Relaxed structures from a DFT study of Cr on Zr's site in ZrO2 (P21/c)

They can include metastable forms and reference structures, such as a clean host or a free molecule. Learned potentials proposed many of the starting structures, and made any amorphous part.

A periodic cell (CrO96Zr47, net moment 2 μB), relaxed in r2SCAN:
144
Lattice="-4.2817 -10.4501 -5.2588 4.2817 -10.4501 5.2588 -11.1779 5.2251 5.2588" pbc="T T T"
Zr -3.382 -10.225 -3.721
O -4.954 -9.095 -2.737
O -4.485 -11.79 -2.485
O -4.465 -6.551 -2.511
O -2.621 -14.803 -1.81
O -7.774 -9.553 -1.829
O -2.624 -9.566 -1.808
O -2.635 -4.332 -1.837
Zr -6.057 -10.67 -1.511
Zr -6.059 -5.438 -1.519
Zr -3.82 -13.286 -1.095
Zr -8.974 -8.054 -1.107
Zr -3.809 -8.047 -1.091
O -2.082 -17.432 -0.824
O -7.253 -12.175 -0.801
O -2.078 -12.192 -0.81
O -12.374 -6.957 -0.805
O -7.247 -6.947 -0.8
O -2.083 -6.938 -0.812
O -0.224 -19.653 -0.115
O -5.39 -14.415 -0.114
O -0.191 -14.413 -0.101
O -10.545 -9.181 -0.127
O -5.39 -9.179 -0.106
O -0.224 -9.195 -0.115
O -5.398 -3.955 -0.113
O -0.246 -3.956 -0.108
O -10.547 -3.939 -0.117
O -4.918 -11.724 0.131
O -10.056 -6.483 0.117
O -4.919 -6.495 0.133
O -3.053 -13.951 0.811
O -8.216 -8.722 0.805
O -3.053 -8.719 0.809
O -13.368 -3.485 0.819
O -8.217 -3.492 0.809
O -3.066 -3.502 0.806
Zr -1.339 -18.076 1.102
Zr -6.512 -12.852 1.111
Zr -1.341 -12.841 1.112
Zr -11.653 -7.614 1.086
Zr -6.5 -7.613 1.113
Zr -1.333 -7.61 1.1
Zr -11.64 -2.379 1.099
Zr -6.511 -2.369 1.116
Zr -1.347 -2.397 1.124
Zr -4.255 -15.462 1.523
Zr 0.902 -15.475 1.542
Zr 0.928 -10.25 1.499
Zr -9.411 -10.234 1.514
Zr -4.261 -10.224 1.534
Zr -9.406 -4.997 1.523
Zr -4.262 -4.996 1.537
Zr 0.907 -4.998 1.522
Zr -4.256 0.217 1.527
O -2.527 -16.57 1.819
O -7.69 -11.329 1.821
O -2.527 -11.328 1.818
O -12.833 -6.096 1.821
O -7.697 -6.121 1.848
O -2.533 -6.112 1.826
O -7.71 -0.867 1.818
O -2.537 -0.889 1.837
O -5.816 -14.329 2.511
O -0.677 -14.33 2.51
O -11 -9.112 2.503
O -5.836 -9.097 2.522
O -0.642 -9.127 2.487
O -10.979 -3.868 2.513
O -5.84 -3.877 2.523
O -0.668 -3.885 2.52
O -5.829 1.348 2.5
O -5.345 -17.016 2.739
O -10.503 -11.79 2.75
O -0.182 -11.796 2.739
O -10.511 -6.569 2.74
O -0.2 -6.585 2.746
O -10.518 -1.313 2.747
O -5.361 -1.337 2.748
O -5.361 -11.786 2.754
O -5.365 -6.552 2.787
O -3.496 -14.79 3.437
O -8.612 -14.748 3.428
O -8.669 -9.56 3.425
O -3.505 -9.557 3.442
O 1.699 -9.615 3.368
O -8.657 -4.343 3.439
O -3.489 -4.331 3.432
O -8.672 0.898 3.436
Zr -6.925 -15.888 3.729
Zr -12.081 -10.683 3.732
Zr -6.939 -10.659 3.74
Zr -1.781 -10.664 3.728
Zr -1.774 -5.458 3.735
Zr -12.084 -5.444 3.731
Zr -12.07 -0.174 3.724
Zr -6.953 -0.216 3.714
Zr -6.938 -5.441 3.76
Zr -9.881 -8.067 4.115
Zr 0.489 -8.094 4.127
Zr -9.847 -2.822 4.148
Zr -9.861 2.426 4.136
Zr -9.833 -13.289 4.152
Zr -4.691 -13.272 4.153
Zr 0.461 -13.276 4.162
Zr -4.731 -8.054 4.187
Zr -4.689 -2.84 4.167
O -2.962 -12.179 4.445
O -8.123 -1.734 4.449
O -8.129 -12.162 4.458
O 2.189 -12.181 4.454
O -8.17 -6.952 4.471
O -3.003 -6.931 4.466
O -1.104 -9.178 5.12
O -6.348 -9.143 5.148
O -6.256 -3.986 5.148
O -10.949 -11.726 5.384
O -5.795 -11.685 5.375
O -0.639 -11.715 5.376
O -10.923 -6.515 5.379
O -0.629 -6.509 5.365
O -10.928 -1.271 5.377
O -5.797 -1.277 5.376
O -10.959 3.939 5.435
O -5.92 -6.58 5.454
O 1.238 -8.751 6.034
O -8.975 -8.73 6.026
O -9.058 -3.539 6.046
O -3.938 -8.725 6.054
Cr -7.554 -7.63 6.141
O -3.942 -3.507 6.069
O -9.088 1.733 6.073
Zr -2.212 -7.613 6.352
Zr -7.354 -2.396 6.366
Zr -5.195 -10.153 6.794
Zr -5.161 -5.057 6.81
O -8.409 -6.273 6.998
O -8.554 -11.315 7.072
O -3.397 -6.109 7.08
O -8.556 -0.898 7.082
O -6.724 -8.989 7.756
O -6.706 -3.871 7.771
O -6.081 -6.417 8.181
Zr -7.739 -5.489 9.009

A periodic cell (CrO96Zr47, charge -1, net moment 3 μB), relaxed in r2SCAN:
144
Lattice="-4.2817 -10.4501 -5.2588 4.2817 -10.4501 5.2588 -11.1779 5.2251 5.2588" pbc="T T T"
Zr -3.399 -10.266 -3.755
O -4.963 -9.109 -2.74
O -4.497 -11.774 -2.468
O -4.469 -6.572 -2.511
O -2.627 -14.801 -1.811
O -7.787 -9.567 -1.81
O -2.63 -9.58 -1.812
O -2.617 -4.345 -1.822
Zr -6.064 -10.672 -1.51
Zr -6.031 -5.432 -1.526
Zr -3.824 -13.285 -1.104
Zr -8.965 -8.053 -1.1
Zr -3.813 -8.068 -1.11
O -2.088 -17.419 -0.813
O -7.258 -12.182 -0.795
O -2.09 -12.193 -0.814
O -12.384 -6.968 -0.816
O -7.236 -6.951 -0.809
O -2.088 -6.963 -0.819
O -0.252 -19.726 -0.131
O -5.396 -14.407 -0.118
O -0.237 -14.419 -0.119
O -10.532 -9.184 -0.12
O -5.394 -9.179 -0.111
O -0.251 -9.18 -0.121
O -10.547 -3.963 -0.119
O -0.238 -3.977 -0.12
O -5.368 -3.936 -0.124
O -4.926 -11.723 0.138
O -10.06 -6.495 0.117
O -4.909 -6.482 0.119
O -3.065 -13.942 0.815
O -8.212 -8.716 0.82
O -3.071 -8.711 0.819
O -13.382 -3.506 0.813
O -8.212 -3.496 0.811
O -3.035 -3.464 0.783
Zr -1.331 -18.104 1.094
Zr -6.503 -12.854 1.113
Zr -1.337 -12.846 1.107
Zr -11.645 -7.627 1.1
Zr -6.484 -7.611 1.106
Zr -1.341 -7.611 1.101
Zr -11.664 -2.398 1.092
Zr -6.48 -2.393 1.096
Zr -1.303 -2.332 1.071
Zr -4.239 -15.465 1.527
Zr 0.895 -15.461 1.525
Zr -9.407 -10.236 1.528
Zr -4.261 -10.231 1.534
Zr 0.881 -10.217 1.525
Zr -9.409 -5.007 1.527
Zr -4.239 -4.974 1.507
Zr 0.9 -4.995 1.521
Zr -4.253 0.221 1.528
O -2.511 -16.559 1.815
O -7.681 -11.33 1.824
O -2.531 -11.33 1.817
O -12.803 -6.1 1.82
O -7.681 -6.107 1.823
O -2.521 -6.084 1.802
O -7.679 -0.876 1.808
O -2.534 -0.871 1.836
O -5.823 -14.338 2.513
O -0.66 -14.323 2.507
O -10.978 -9.117 2.513
O -5.833 -9.104 2.519
O -0.691 -9.102 2.509
O -10.981 -3.882 2.51
O -5.827 -3.88 2.509
O -0.662 -3.864 2.508
O -5.83 1.35 2.509
O -5.35 -17.017 2.745
O -10.508 -11.82 2.747
O -0.2 -11.779 2.742
O -5.348 -6.563 2.75
O -0.203 -6.57 2.745
O -10.508 -1.342 2.744
O -5.356 -1.344 2.747
O -5.358 -11.799 2.758
O -10.489 -6.576 2.753
O -8.657 -14.796 3.434
O -3.49 -14.798 3.443
O -3.505 -9.575 3.446
O 1.645 -9.562 3.423
O -8.651 -4.347 3.44
O -3.492 -4.329 3.426
O -8.659 0.888 3.435
O -8.658 -9.578 3.453
Zr -6.932 -15.903 3.73
Zr -12.079 -10.684 3.731
Zr -1.774 -10.671 3.735
Zr -12.084 -5.45 3.727
Zr -6.928 -5.451 3.736
Zr -1.77 -5.439 3.725
Zr -12.073 -0.221 3.735
Zr -6.944 -0.209 3.729
Zr -6.942 -10.69 3.751
Zr 0.559 -13.223 4.149
Zr 0.475 -8.071 4.149
Zr -9.9 -13.347 4.169
Zr -4.689 -13.289 4.158
Zr -9.839 -8.059 4.162
Zr -4.698 -8.06 4.159
Zr -9.847 -2.833 4.15
Zr -4.697 -2.834 4.164
Zr -9.884 2.442 4.168
O -8.135 -12.201 4.447
O -2.964 -12.184 4.446
O 2.273 -12.101 4.412
O -2.966 -6.952 4.438
O -8.12 -1.734 4.441
O -8.116 -6.956 4.463
O -1.119 -9.18 5.137
O -6.272 -3.965 5.146
O -6.271 -9.187 5.152
O -10.944 -11.743 5.377
O -5.793 -11.727 5.38
O -0.628 -11.709 5.373
O -10.943 -6.497 5.377
O -5.79 -6.505 5.392
O -0.635 -6.49 5.375
O -10.938 -1.276 5.376
O -5.795 -1.271 5.38
O -10.792 3.818 5.528
O -9.098 -8.703 6.088
O -3.934 -8.716 6.064
O 1.201 -8.706 6.077
O -9.102 -3.487 6.057
O -3.95 -3.501 6.078
O -9.047 1.688 6.063
Zr -7.368 -7.604 6.4
Zr -2.209 -7.613 6.357
Zr -7.374 -2.396 6.365
Zr -5.126 -10.223 6.793
Zr -5.16 -5.022 6.814
O -8.551 -11.326 7.069
O -8.562 -6.077 7.077
O -3.412 -6.112 7.079
O -8.559 -0.893 7.084
O -6.704 -9.095 7.776
O -6.77 -3.903 7.775
O -6.266 -6.529 8.041
Cr -7.899 -5.352 8.757

A periodic cell (CrO96Zr47, charge -2, net moment 4 μB), relaxed in r2SCAN:
144
Lattice="-4.2817 -10.4501 -5.2588 4.2817 -10.4501 5.2588 -11.1779 5.2251 5.2588" pbc="T T T"
Zr -3.386 -10.223 -3.743
O -4.967 -9.114 -2.729
O -4.487 -11.793 -2.512
O -4.481 -6.587 -2.516
O -2.639 -14.792 -1.81
O -7.795 -9.586 -1.799
O -2.632 -9.58 -1.811
O -2.665 -4.413 -1.792
Zr -6.056 -10.674 -1.527
Zr -6.049 -5.443 -1.533
Zr -3.824 -13.277 -1.107
Zr -8.975 -8.056 -1.1
Zr -3.813 -8.063 -1.099
O -2.082 -17.409 -0.817
O -7.241 -12.198 -0.826
O -2.097 -12.178 -0.816
O -12.377 -6.971 -0.827
O -7.232 -6.975 -0.828
O -2.077 -6.991 -0.818
O -0.209 -19.546 -0.064
O -5.395 -14.403 -0.123
O -0.253 -14.394 -0.119
O -10.549 -9.183 -0.113
O -5.399 -9.186 -0.109
O -0.231 -9.182 -0.114
O -10.533 -3.96 -0.117
O -5.411 -3.968 -0.108
O -0.247 -3.96 -0.115
O -4.921 -11.717 0.118
O -10.059 -6.494 0.119
O -4.908 -6.499 0.108
O -3.073 -13.926 0.818
O -8.225 -8.697 0.826
O -3.072 -8.715 0.826
O -13.341 -3.506 0.811
O -8.226 -3.469 0.833
O -3.088 -3.494 0.845
Zr -1.321 -18.069 1.101
Zr -6.51 -12.853 1.1
Zr -1.329 -12.836 1.101
Zr -11.658 -7.612 1.098
Zr -6.49 -7.618 1.099
Zr -1.319 -7.636 1.109
Zr -11.644 -2.394 1.099
Zr -6.487 -2.389 1.106
Zr -1.351 -2.392 1.077
Zr -4.249 -15.452 1.523
Zr 0.907 -15.45 1.522
Zr -9.415 -10.227 1.534
Zr -4.258 -10.235 1.534
Zr -9.408 -5.004 1.528
Zr -4.256 -5.015 1.527
Zr 0.906 -4.99 1.518
Zr -4.26 0.227 1.53
Zr 0.995 -10.255 1.573
O -2.517 -16.526 1.806
O -7.674 -11.313 1.804
O -2.532 -11.326 1.814
O -12.825 -6.092 1.815
O -7.663 -6.077 1.788
O -2.517 -6.105 1.805
O -7.675 -0.856 1.802
O -2.537 -0.871 1.813
O -5.816 -14.323 2.512
O -0.682 -14.338 2.504
O -10.982 -9.082 2.516
O -5.833 -9.104 2.514
O -0.697 -9.105 2.523
O -10.98 -3.879 2.515
O -5.828 -3.882 2.514
O -0.681 -3.882 2.51
O -5.834 1.354 2.519
O -5.328 -17.02 2.749
O -0.206 -11.807 2.743
O -10.497 -6.557 2.747
O -5.345 -6.578 2.725
O -0.188 -6.572 2.741
O -10.498 -1.349 2.749
O -5.359 -1.344 2.749
O -5.354 -11.793 2.751
O -10.498 -11.738 2.762
O -8.66 -9.585 3.449
O -8.671 0.886 3.446
O -8.627 -14.802 3.455
O -3.504 -14.805 3.458
O -3.51 -9.589 3.454
O 1.607 -9.61 3.494
O -8.666 -4.368 3.462
O -3.508 -4.37 3.452
Zr -6.924 -15.896 3.723
Zr -12.079 -10.659 3.74
Zr -6.932 -10.672 3.74
Zr -1.76 -10.663 3.727
Zr -6.923 -5.451 3.73
Zr -1.766 -5.451 3.726
Zr -12.07 -5.44 3.742
Zr -12.079 -0.222 3.736
Zr -6.945 -0.212 3.731
Zr -9.858 -13.303 4.137
Zr 0.477 -8.08 4.149
Zr -9.888 2.451 4.12
Zr -4.685 -13.276 4.159
Zr 0.477 -13.285 4.16
Cr 3.176 -10.614 4.193
Zr -4.696 -8.057 4.158
Zr -9.833 -8.049 4.163
Zr -9.839 -2.833 4.165
Zr -4.694 -2.847 4.166
O 2.186 -12.301 4.424
O -8.106 -12.191 4.439
O -2.952 -12.193 4.44
O -8.082 -7.006 4.388
O -2.95 -6.979 4.426
O -8.106 -1.741 4.424
O -6.253 -9.193 5.143
O -6.278 -3.958 5.13
O -1.115 -9.184 5.152
O -5.778 -6.48 5.322
O -10.932 -11.692 5.376
O -5.779 -11.72 5.38
O -0.634 -11.716 5.378
O -10.944 -6.497 5.371
O -0.636 -6.481 5.376
O -10.936 -1.264 5.375
O -5.78 -1.265 5.379
O -10.928 3.965 5.38
O -9.095 -8.722 6.077
O -3.941 -8.699 6.078
O 1.207 -8.693 6.101
O -3.938 -3.486 6.068
O -9.097 -3.443 6.096
O -9.1 1.758 6.081
Zr -7.35 -7.577 6.39
Zr -2.212 -7.602 6.361
Zr -7.345 -2.389 6.38
Zr -5.135 -10.216 6.794
Zr -5.18 -5.024 6.824
O -8.537 -6.109 6.945
O -8.547 -11.336 7.072
O -3.353 -6.064 7.051
O -8.538 -0.848 7.068
O -6.602 -3.776 7.731
O -6.74 -9.133 7.781
O -6.058 -6.655 7.889
